Relaxed crystal structures

Ca2Si (Pnma), relaxed in HSE06+D3:
{"group": "Pnma", "cell": {"a": 7.38, "b": 4.755, "c": 8.856}, "sites": [["Ca", "4c", 0.0192, 0.25, 0.1836], ["Ca", "4c", 0.1596, 0.25, 0.5745], ["Si", "4c", 0.2521, 0.25, 0.8959]]}

OsAl2 (I4/mmm), relaxed in HSE06+D3:
{"group": "I4/mmm", "cell": {"a": 3.112, "c": 8.195}, "sites": [["Os", "2a", 0, 0, 0], ["Al", "4e", 0, 0, 0.3385]]}
